Relaxed surfaces of ZnRhAl3Cu2Pd (R3m)

Miller indices refer to the conventional cell with roughly a = 4.2 Å, c = 20.8 Å. A slab's termination, or an adsorbate's site, needn't be the most stable one. Unless it was free, the lattice is the bulk crystal's, which may come from another functional.

A (01-18) slab with CO added as an adsorbate (Al24CCu16OPd8Rh8Zn8), relaxed in RPBE with the first 32 atoms held:
66
Lattice="8.5564 0 0 0 12.1484 0 0 0 20.8691" pbc="T T F"
Al 2.139 9.225 5.829
Al 6.417 9.225 5.829
Al 2.139 0.145 5.896
Al 6.417 0.145 5.896
Zn 2.139 3.286 5.851
Zn 6.417 3.286 5.851
Al 2.139 6.292 5.873
Al 6.417 6.292 5.873
Cu 0 1.645 5.986
Cu 4.278 1.645 5.986
Cu 0 4.783 5.991
Cu 4.278 4.783 5.991
Pd 0 10.827 5.984
Pd 4.278 10.827 5.984
Rh 0 7.792 6.073
Rh 4.278 7.792 6.073
Al 0 0.107 8.137
Al 4.278 0.107 8.137
Pd 2.139 1.647 8.107
Pd 6.417 1.647 8.107
Al 0 3.186 8.078
Al 4.278 3.186 8.078
Cu 2.139 4.692 8.096
Cu 6.417 4.692 8.096
Zn 0 6.219 8.085
Zn 4.278 6.219 8.085
Cu 2.139 7.732 8.092
Cu 6.417 7.732 8.092
Al 0 9.241 8.105
Al 4.278 9.241 8.105
Rh 2.139 10.78 8.076
Rh 6.417 10.78 8.076
Rh 0.004 1.645 10.206
Rh 4.274 1.646 10.205
Zn 2.139 9.226 10.244
Zn 6.417 9.218 10.235
Cu 4.283 10.731 10.186
Cu 8.551 10.731 10.185
Al 2.139 0.079 10.261
Al 6.417 0.095 10.276
Al 2.139 3.111 10.3
Al 6.417 3.137 10.262
Pd 0.067 4.681 10.259
Pd 4.212 4.682 10.259
Al 2.139 6.225 10.294
Al 6.418 6.184 10.275
Cu 4.28 7.689 10.251
Cu 8.555 7.69 10.251
Cu 2.14 1.563 12.308
Cu 6.417 1.615 12.337
Rh 6.418 4.601 12.276
Zn 4.285 0.008 12.431
Zn 8.55 0.008 12.43
Al 4.322 3.133 12.409
Al 8.512 3.131 12.408
Pd 2.139 7.673 12.39
Pd 6.417 7.679 12.387
Al 0.003 9.232 12.433
Al 4.276 9.231 12.433
Cu 2.139 10.718 12.395
Cu 6.417 10.696 12.374
Al 4.319 6.139 12.535
Al 8.515 6.139 12.535
Rh 2.139 4.595 12.556
C 2.132 4.542 14.439
O 2.126 4.492 15.599

A (01-18) slab with CO added as an adsorbate (Al24CCu16OPd8Rh8Zn8), relaxed in RPBE with the first 32 atoms held:
66
Lattice="8.5564 0 0 0 12.1484 0 0 0 20.8691" pbc="T T F"
Al 0 6.108 5.812
Al 4.278 6.108 5.812
Zn 0 0.031 5.911
Zn 4.278 0.031 5.911
Al 0 3.159 5.888
Al 4.278 3.159 5.888
Al 0 9.204 5.924
Al 4.278 9.204 5.924
Cu 2.139 1.635 6.022
Cu 6.417 1.635 6.022
Pd 2.139 7.644 6.012
Pd 6.417 7.644 6.012
Cu 2.139 10.699 5.992
Cu 6.417 10.699 5.992
Rh 2.139 4.601 6.064
Rh 6.417 4.601 6.064
Al 2.139 0.106 8.108
Al 6.417 0.106 8.108
Rh 0 1.645 8.137
Rh 4.278 1.645 8.137
Al 2.139 3.12 8.076
Al 6.417 3.12 8.076
Pd 0 4.66 8.106
Pd 4.278 4.66 8.106
Al 2.139 6.199 8.135
Al 6.417 6.199 8.135
Cu 0 7.705 8.117
Cu 4.278 7.705 8.117
Zn 2.139 9.232 8.129
Zn 6.417 9.232 8.129
Cu 0 10.745 8.121
Cu 4.278 10.745 8.121
Pd 2.142 1.638 10.243
Pd 6.415 1.638 10.243
Cu 2.118 4.689 10.231
Cu 6.438 4.689 10.231
Zn 4.278 6.218 10.226
Rh 2.132 10.767 10.248
Rh 6.424 10.767 10.248
Al 0 0.113 10.257
Al 4.278 0.11 10.256
Al 0 3.167 10.308
Al 4.278 3.183 10.31
Zn 0 6.277 10.271
Cu 2.124 7.789 10.28
Cu 6.432 7.789 10.28
Al 0 9.268 10.329
Al 4.278 9.284 10.278
Cu 0 4.761 12.336
Rh 4.279 7.785 12.25
Cu 4.278 1.648 12.395
Cu 0 1.659 12.41
Cu 4.278 4.762 12.376
Al 2.185 6.253 12.436
Al 6.371 6.253 12.436
Pd 0 10.839 12.39
Pd 4.278 10.846 12.401
Al 2.137 0.156 12.468
Al 6.419 0.156 12.468
Zn 2.143 3.279 12.497
Zn 6.413 3.279 12.497
Al 2.179 9.245 12.493
Al 6.378 9.246 12.493
Rh 0 7.724 12.563
C 8.553 7.694 14.446
O 8.552 7.692 15.606

A (11-20) slab with CO added as an adsorbate (Al12CCu8OPd4Rh4Zn4), relaxed in RPBE with the first 16 atoms held:
34
Lattice="7.41 0 0 2.47 7.0688 0 0 0 20.7573" pbc="T T F"
Zn 7.406 0.013 5.819
Al 7.441 5.236 5.833
Al 2.414 1.768 5.908
Al 4.981 3.491 5.92
Pd 2.513 4.388 5.936
Cu 5.014 6.211 5.919
Cu 4.886 0.808 5.987
Rh 7.388 2.65 6.024
Al 6.182 1.766 8.023
Al 1.237 3.483 8.006
Al 3.706 5.321 7.963
Zn 3.672 0.004 8.09
Cu 1.241 0.898 8.101
Rh 3.727 2.644 8.101
Cu 8.591 6.156 8.069
Pd 6.172 4.432 8.16
Zn 9.828 7.066 10.14
Cu 4.932 0.915 10.175
Rh 7.424 2.649 10.164
Pd 2.484 4.399 10.16
Cu 4.878 6.164 10.161
Al 2.483 1.776 10.27
Al 4.924 3.487 10.276
Al 7.408 5.33 10.282
Cu 1.105 0.845 12.268
Al 6.102 1.815 12.341
Al 8.617 3.552 12.35
Pd 6.193 4.44 12.315
Cu 8.688 6.267 12.342
Zn 3.661 0.039 12.387
Al 3.719 5.333 12.401
Rh 3.617 2.735 12.536
C 3.548 2.641 14.427
O 3.516 2.584 15.586
